Relaxed structures: Pnnm NiSb2(010) on F-43m SiC(110)

2 cells of NiSb2(010) on 3 of SiC(110), with [100] along [1-1-2]; the film is strained by +3.0% and −2.1% in the plane and −0.4% along its normal. The learned potential PET-MAD placed the film on the substrate, for up to three pairs of terminations. DFT then relaxed up to 6 Å on each side of the interface, with the rest of the substrate held and the rest of the film rigid, and the same atoms of each slab alone.

The interface (36 C, 8 Ni, 16 Sb and 36 Si atoms), relaxed in r2SCAN+rVV10:
96
Lattice="3.0762 4.3503 0 -6.1523 4.3503 0 0 0 43.2" pbc="T T F"
C -0.002 1.129 6.84
C -3.079 5.479 6.84
C -0.002 5.479 6.84
Si -1.542 1.952 7.078
Si -4.618 6.303 7.078
Si -1.542 6.303 7.078
Si -0.001 0.003 8.309
C -4.616 3.291 8.347
C -1.54 3.291 8.347
C 1.536 3.291 8.347
Si -3.077 4.353 8.309
Si -0.001 4.353 8.309
C -0.002 1.084 9.891
Si -1.539 2.173 9.918
Si 1.537 2.173 9.918
C -3.078 5.435 9.891
C -0.002 5.435 9.891
Si -1.539 6.523 9.918
Si -0.001 0.002 11.432
C -4.616 3.267 11.436
C -1.54 3.267 11.436
C 1.536 3.267 11.436
Si -3.077 4.353 11.432
Si -0.001 4.353 11.432
C 0 1.088 12.971
Si -1.538 2.175 12.971
Si 1.538 2.175 12.971
C -3.076 5.438 12.971
C 0 5.438 12.971
Si -1.538 6.525 12.971
Si 0 0 14.509
C -4.614 3.263 14.509
C -1.538 3.263 14.509
C 1.538 3.263 14.509
Si -3.076 4.35 14.509
Si 0 4.35 14.509
C 0 1.088 16.047
Si -1.538 2.175 16.047
Si 1.538 2.175 16.047
C -3.076 5.438 16.047
C 0 5.438 16.047
Si -1.538 6.525 16.047
Si 0 0 17.585
C -4.614 3.263 17.585
C -1.538 3.263 17.585
C 1.538 3.263 17.585
Si -3.076 4.35 17.585
Si 0 4.35 17.585
C -0.014 1.086 19.112
Si -1.55 2.175 19.126
Si 1.521 2.176 19.122
C -3.088 5.446 19.116
C -0.012 5.436 19.143
Si -1.547 6.528 19.127
Si 3.045 4.344 20.641
Si -3.09 4.36 20.65
C -4.626 3.272 20.665
C -1.566 3.269 20.661
C 1.509 3.256 20.662
Si -0.022 4.349 20.7
C -0.059 1.102 22.145
Si -1.589 2.194 22.198
Si 1.502 2.155 22.206
C -3.079 5.46 22.167
Si -1.555 6.54 22.214
C -0.029 5.428 22.29
Si 2.929 4.319 23.625
C -4.666 3.408 23.671
C 1.515 3.141 23.768
C -1.597 3.277 23.763
Si -3.133 4.462 23.751
Si -0.009 4.272 23.875
Sb -1.211 1.72 25.295
Ni -3.999 6.162 25.273
Sb -1.675 7.005 25.675
Ni -0.212 5.11 26.185
Sb -2.776 4.61 26.883
Sb 0.65 2.903 27.08
Sb -2.69 8.369 28.417
Sb 0.4 6.073 28.49
Ni -0.268 1.938 29.313
Ni -3.378 4.062 29.311
Sb -3.99 6.394 30.108
Sb -0.97 4.234 30.165
Sb -0.985 0.933 31.544
Sb -4.061 3.108 31.544
Ni -0.314 5.144 32.404
Ni -3.39 7.319 32.404
Sb 0.363 2.838 33.237
Sb -2.713 5.013 33.237
Sb 0.246 5.934 34.837
Sb -2.83 8.109 34.837
Ni -0.351 1.829 35.342
Ni -3.427 4.004 35.342
Sb -1.168 3.936 36.442
Sb -4.244 6.111 36.442

The strained slab of Pnnm NiSb2(010) alone (8 Ni and 16 Sb atoms), relaxed in r2SCAN+rVV10:
24
Lattice="3.0762 4.3503 0 -6.1523 4.3503 0 0 0 25.6" pbc="T T F"
Sb 1.518 5.023 7.183
Sb -1.558 7.199 7.183
Ni -0.757 5.068 8.268
Ni -3.833 7.243 8.268
Sb -0.16 2.65 8.82
Sb -3.236 4.826 8.82
Sb -0.004 6.133 10.359
Sb -3.08 8.308 10.359
Ni -0.697 1.891 11.253
Ni -3.773 4.066 11.253
Sb -1.355 4.223 12.097
Sb -4.431 6.398 12.097
Sb 1.708 5.293 13.492
Sb -1.368 7.468 13.492
Ni -0.697 5.154 14.353
Ni -3.773 7.329 14.353
Sb -0.02 2.847 15.185
Sb -3.096 5.022 15.185
Sb -0.137 5.944 16.786
Sb -3.213 8.119 16.786
Ni -0.734 1.838 17.291
Ni -3.81 4.013 17.291
Sb -1.55 3.945 18.39
Sb -4.626 6.121 18.39
